Relaxed surfaces of ZrNiGe (P-62m)

Miller indices refer to the conventional cell with roughly a = 6.6 Å, c = 3.6 Å. A slab's termination, or an adsorbate's site, needn't be the most stable one. Unless it was free, the lattice is the bulk crystal's, which may come from another functional.

A (10-11) slab (24 Ge, 24 Ni and 24 Zr atoms), relaxed in r2SCAN:
72
Lattice="6.5293 0 0 0 13.6233 0 0 0 27.6113" pbc="T T F"
Ge 1.612 12.781 7.597
Zr 1.354 1.997 8.058
Zr 4.58 8.963 8.078
Ge 2.462 4.702 8.317
Ge 5.757 11.482 8.267
Ni 3.259 11.173 8.509
Ni 0.135 4.254 8.714
Zr 3.861 0 9.159
Zr 0.674 6.8 9.2
Ni 3.294 6.892 9.181
Ni 6.504 0.043 9.254
Ni 6.502 9.448 9.528
Ge 5.547 2.302 9.598
Ni 3.212 2.673 9.556
Ge 2.315 9.146 9.618
Zr 4.564 4.918 10.293
Zr 1.314 11.727 10.34
Ge 4.977 7.866 10.644
Ge 1.705 1.089 10.717
Zr 4.589 10.859 10.922
Zr 1.292 4.033 10.987
Ge 2.414 6.649 11.522
Ge 5.663 13.465 11.536
Ni 0.003 6.323 11.707
Ni 3.267 13.132 11.67
Zr 3.934 2.14 12.23
Zr 0.663 8.939 12.21
Ni 3.278 8.971 12.22
Ni 0.01 2.139 12.29
Ni 3.266 4.741 12.743
Ni 0.011 11.537 12.731
Ge 2.412 11.241 12.942
Ge 5.651 4.432 12.964
Zr 1.325 0.238 13.502
Zr 4.57 7.069 13.486
Ge 1.752 3.174 13.831
Ge 5.016 9.991 13.78
Zr 1.306 6.096 14.126
Zr 4.59 12.927 14.109
Ge 2.386 8.733 14.647
Ge 5.676 1.924 14.67
Ni 3.276 1.628 14.88
Ni 0.001 8.424 14.869
Ni 3.274 11.026 15.321
Ni 0.014 4.194 15.391
Zr 3.928 4.226 15.402
Zr 0.669 11.025 15.381
Ni 0.002 0.033 15.941
Ni 3.267 6.842 15.905
Ge 5.678 6.515 16.09
Ge 2.398 13.323 16.075
Zr 4.556 9.131 16.624
Zr 1.324 2.306 16.689
Ge 4.969 12.076 16.895
Ge 1.712 5.299 16.968
Zr 4.579 1.438 17.271
Zr 1.299 8.247 17.319
Ge 5.58 4.019 17.993
Ge 2.282 10.863 18.013
Ni 3.238 3.717 18.083
Ni 6.476 10.492 18.056
Ni 0.029 6.272 18.43
Zr 3.939 6.364 18.411
Ni 3.24 13.122 18.357
Zr 0.597 13.165 18.452
Ni 3.399 8.911 18.897
Ni 6.524 1.992 19.102
Ge 2.493 1.683 19.345
Ge 5.727 8.462 19.295
Zr 1.316 4.202 19.533
Zr 4.618 11.168 19.553
Ge 4.877 0.384 20.014

A (20-21) slab (30 Ge, 30 Ni and 30 Zr atoms), relaxed in r2SCAN:
90
Lattice="6.5293 0 0 0 18.9392 0 0 0 26.3394" pbc="T T F"
Ge 1.575 17.343 7.562
Zr 1.308 14.599 8.298
Ge 5.695 2.442 8.368
Zr 4.605 5.174 8.429
Ge 2.428 11.894 8.353
Ni 3.334 2.808 8.538
Ni 0.051 12.204 8.477
Ge 2.447 7.111 8.573
Ge 5.715 16.557 8.587
Ni 0.003 0.041 8.731
Zr 3.817 0.052 8.672
Zr 0.616 9.455 8.772
Ni 3.162 9.526 8.816
Ni 3.291 16.317 8.977
Zr 1.326 4.473 9.115
Ni 0.049 6.825 9.087
Zr 4.594 13.925 9.077
Ge 1.649 1.564 9.746
Ge 4.906 10.976 9.68
Zr 4.561 8.117 10.429
Ni 0.028 15.126 10.505
Zr 1.302 17.611 10.459
Ni 3.283 5.701 10.556
Ge 2.441 14.907 10.834
Ge 5.672 0.655 10.933
Zr 3.881 3.026 10.943
Ni 6.528 3.067 10.945
Ge 5.698 5.453 10.93
Zr 0.608 12.482 10.899
Ni 3.267 12.523 10.898
Ge 2.393 10.121 10.997
Ni 3.269 0.389 11.238
Zr 1.331 7.453 11.346
Ni 6.517 9.855 11.265
Zr 4.608 16.926 11.278
Ge 4.993 14.039 12.025
Ge 1.736 4.581 12.075
Zr 1.325 1.706 12.745
Zr 4.571 11.161 12.716
Ni 3.264 8.738 12.78
Ni -0.001 18.208 12.761
Ge 5.662 8.515 13.107
Zr 0.653 15.552 13.128
Ni 3.273 15.564 13.132
Ge 2.406 17.987 13.078
Ni 0.009 6.092 13.208
Zr 3.918 6.103 13.212
Ge 2.398 13.14 13.232
Ge 5.67 3.669 13.262
Zr 4.589 1.011 13.595
Ni 3.264 3.448 13.578
Zr 1.307 10.495 13.624
Ni 0 12.918 13.559
Ge 1.729 7.617 14.314
Ge 5.001 17.075 14.264
Zr 4.596 14.203 14.993
Ni 0.004 2.328 15.101
Zr 1.343 4.73 15.062
Ni 3.252 11.801 15.075
Ge 5.657 11.535 15.343
Ge 2.407 2.062 15.407
Ni 0.002 9.133 15.442
Zr 3.873 9.174 15.44
Ge 2.434 16.202 15.41
Zr 0.616 18.63 15.396
Ni 3.263 18.589 15.394
Ge 5.705 6.749 15.505
Ni 3.292 6.53 15.834
Ni 0.019 15.955 15.783
Zr 4.567 4.045 15.88
Zr 1.297 13.539 15.911
Ge 4.913 1.153 16.593
Ge 1.642 10.68 16.659
Zr 4.591 17.183 17.224
Zr 1.329 7.731 17.262
Ni 3.313 14.831 17.252
Ni 0.027 5.339 17.362
Ni 6.426 12.13 17.524
Ni 3.268 2.676 17.609
Zr 3.881 12.201 17.567
Zr 0.552 2.664 17.667
Ge 2.45 5.099 17.752
Ge 5.711 14.545 17.767
Ni 0.069 18.848 17.802
Ni 3.316 9.452 17.863
Zr 1.34 16.481 17.91
Ge 2.43 0.275 17.971
Zr 4.573 7.057 18.041
Ge 5.692 9.762 17.987
Ge 4.84 4.313 18.777

A (10-11) slab (12 Ge, 12 Ni and 12 Zr atoms), relaxed in r2SCAN with the first 14 atoms held:
36
Lattice="6.5293 0 0 3.2646 6.8116 0 0 0 27.2948" pbc="T T F"
Ge 8.923 6.619 11.494
Ni 6.529 6.306 11.704
Zr 3.92 2.118 12.229
Ni 6.529 2.118 12.229
Ni 3.265 4.741 12.755
Ge 5.659 4.428 12.965
Zr 1.305 0.242 13.489
Ge 1.741 3.177 13.806
Zr 7.834 6.111 14.122
Ge 5.659 1.925 14.646
Ni 3.265 1.612 14.857
Zr 3.92 4.235 15.382
Ni 6.529 4.235 15.382
Ni 6.529 0.047 15.908
Ge 4.845 5.955 7.616
Zr 1.357 2.034 8.036
Ge 2.495 4.63 8.276
Ni 6.531 4.344 8.515
Zr 7.121 6.801 9.149
Ni 6.506 0.045 9.239
Ge 5.582 2.31 9.584
Ni 3.226 2.615 9.568
Zr 4.579 4.883 10.343
Ge 1.696 1.06 10.706
Zr 7.839 4.017 10.922
Ge 5.662 6.528 16.089
Zr 1.297 2.331 16.634
Ge 8.248 5.313 16.956
Zr 4.544 1.436 17.298
Ge 5.56 4.049 17.948
Ni 3.227 3.693 18.072
Ni 6.552 6.281 18.416
Zr 3.926 6.362 18.412
Ni 6.633 2.07 18.875
Ge 2.469 1.633 19.315
Zr 7.85 4.221 19.512

A (11-22) slab (21 Ge, 21 Ni and 21 Zr atoms), relaxed in r2SCAN with the first 24 atoms held:
63
Lattice="7.5536 0 0 0 11.309 0 0 0 26.8187" pbc="T T F"
Ni 0 0 11.549
Ni 3.777 1.885 11.549
Ni 3.777 9.424 11.549
Zr 6.987 5.655 11.879
Zr 6.426 2.26 12.205
Zr 6.426 9.049 12.205
Ge 2.272 5.655 12.424
Ge 1.707 1.508 12.753
Ge 1.707 9.801 12.753
Ni 0.955 3.77 13.19
Ni 4.732 5.655 13.19
Ni 0.955 7.539 13.19
Zr 4.165 0 13.52
Zr 3.604 3.395 13.846
Zr 3.604 7.914 13.846
Ge 7.003 0 14.066
Ge 6.439 4.147 14.394
Ge 6.439 7.162 14.394
Ni 1.91 0 14.832
Ni 5.686 1.885 14.832
Ni 5.686 9.424 14.832
Zr 1.343 5.655 15.161
Zr 0.782 2.26 15.488
Zr 0.782 9.049 15.488
Ge 3.663 0 7.508
Ni 1.996 1.473 8.314
Ni 1.996 9.836 8.314
Ni 5.795 0 8.553
Zr 5.265 5.655 8.853
Zr 4.492 2.187 9.037
Zr 4.492 9.122 9.037
Ge 0.514 5.655 9.18
Ge 7.352 1.647 9.261
Ge 7.352 9.662 9.261
Ni 6.589 3.809 9.895
Ni 6.589 7.5 9.895
Ni 2.856 5.655 9.99
Zr 2.25 0 10.274
Zr 1.634 3.374 10.507
Zr 1.634 7.936 10.507
Ge 5.132 0 10.822
Ge 4.463 4.143 11.103
Ge 4.463 7.166 11.103
Ge 4.236 5.655 15.711
Ge 3.579 1.505 15.955
Ge 3.579 9.804 15.955
Ni 6.65 5.655 16.459
Ni 2.882 3.785 16.571
Ni 2.882 7.524 16.571
Zr 6.08 0 16.751
Zr 5.489 3.339 17.09
Zr 5.489 7.97 17.09
Ge 1.261 0 17.508
Ni 3.684 0 17.825
Ge 0.678 4.208 17.811
Ge 0.678 7.102 17.811
Ni 7.416 1.904 18.085
Ni 7.416 9.405 18.085
Zr 3.014 5.655 18.263
Zr 2.547 2.243 18.542
Zr 2.547 9.066 18.542
Ge 5.246 1.344 19.182
Ge 5.246 9.965 19.182

A (20-21) slab (15 Ge, 15 Ni and 15 Zr atoms), relaxed in r2SCAN with the first 16 atoms held:
45
Lattice="6.5293 0 0 3.2646 9.4696 0 0 0 25.6608" pbc="T T F"
Ge 5.659 5.47 10.826
Zr 3.92 3.047 10.902
Ni 6.529 3.047 10.902
Ge 5.659 0.623 10.977
Ni 3.265 0.398 11.28
Zr 7.834 7.442 11.357
Ge 1.741 4.57 12.036
Zr 1.305 1.697 12.714
Ni 3.265 8.742 12.792
Ge 5.659 8.517 13.094
Ge 5.659 3.669 13.245
Zr 3.92 6.093 13.17
Ni 6.529 6.093 13.17
Ni 3.265 3.444 13.548
Zr 4.569 1.019 13.625
Ge 8.27 7.616 14.304
Ge 4.809 7.871 7.57
Zr 4.552 5.146 8.287
Ge 5.694 2.42 8.371
Ni 3.313 2.756 8.503
Ge 8.953 7.098 8.634
Zr 3.812 0.031 8.704
Ni 6.523 0.042 8.742
Ni 6.535 6.86 9.003
Zr 7.832 4.458 9.098
Ge 1.65 1.553 9.755
Ni 3.274 5.673 10.522
Zr 4.546 8.147 10.477
Zr 7.863 4.732 15.006
Ni 6.523 2.328 15.085
Ge 2.401 2.063 15.342
Ge 5.7 6.74 15.444
Ni 6.534 9.129 15.437
Zr 3.874 9.176 15.429
Ni 3.284 6.482 15.81
Zr 4.565 4.065 15.922
Ge 4.921 1.197 16.67
Ni 6.587 5.358 17.268
Zr 7.868 7.712 17.255
Ni 3.176 2.644 17.526
Zr 7.163 2.714 17.573
Ge 2.453 5.063 17.784
Ni 3.336 9.392 17.843
Zr 4.602 7.022 17.933
Ge 2.43 0.263 17.996
